Relaxed structures from a DFT study of a free-standing (110) film of 4 cation layers cut from rutile (P42/mnm) TiO2; 2×1 cell, with 2 H2O taken up on each face per 38 Å² cell

They can include metastable forms, forms that only their symmetry keeps from distorting, and reference structures, such as a clean host or a free molecule. Many lattices were held, and may come from another functional. Learned potentials proposed many of the starting structures, and made any amorphous part.

A film (8 H, 36 O and 16 Ti atoms), relaxed in r2SCAN+rVV10:
60
Lattice="5.9013 0 0 0 6.4826 0 0 0 28.6" pbc="T T F"
H 2.094 6.225 7.004
H 5.045 6.225 7.004
O 0.012 5.957 7.345
O 2.963 5.957 7.345
H 2.924 4.969 7.413
H 5.875 4.969 7.413
O 2.949 3.327 8.123
O 5.9 3.327 8.123
O 1.481 1.184 9.228
O 4.432 1.184 9.228
Ti 1.473 3.162 9.241
Ti 4.424 3.162 9.241
O 1.472 5.169 9.49
O 4.422 5.169 9.49
Ti 0.016 6.419 9.578
Ti 2.966 6.418 9.578
O 0 3.114 10.662
O 2.951 3.114 10.662
O 0.001 0.045 11.404
O 2.952 0.045 11.404
Ti 0.003 3.222 12.501
Ti 2.954 3.222 12.501
O 1.477 4.506 12.609
O 4.427 4.506 12.609
O 1.477 1.96 12.713
O 4.428 1.96 12.713
Ti 1.479 6.473 12.791
Ti 4.429 6.473 12.791
O 0.003 6.44 13.953
O 2.953 6.44 13.953
O 0.002 3.291 14.647
O 2.953 3.291 14.647
Ti 1.479 3.258 15.809
Ti 4.429 3.258 15.809
O 1.478 1.289 15.888
O 4.428 1.289 15.888
O 1.478 5.226 15.992
O 4.429 5.226 15.992
Ti 0.004 0.026 16.1
Ti 2.954 0.026 16.1
O 0.003 3.204 17.196
O 2.953 3.204 17.196
O 0.004 0.135 17.938
O 2.955 0.135 17.938
Ti 2.939 3.313 19.022
Ti 5.889 3.313 19.022
O 1.483 4.562 19.111
O 4.434 4.562 19.111
Ti 1.481 0.086 19.359
Ti 4.432 0.086 19.359
O 1.474 2.064 19.372
O 4.424 2.064 19.372
O 0.006 6.405 20.477
O 2.957 6.405 20.477
H 0.031 4.762 21.187
H 2.982 4.762 21.187
O 2.942 3.775 21.255
O 5.893 3.775 21.255
H 0.861 3.507 21.596
H 3.812 3.507 21.596
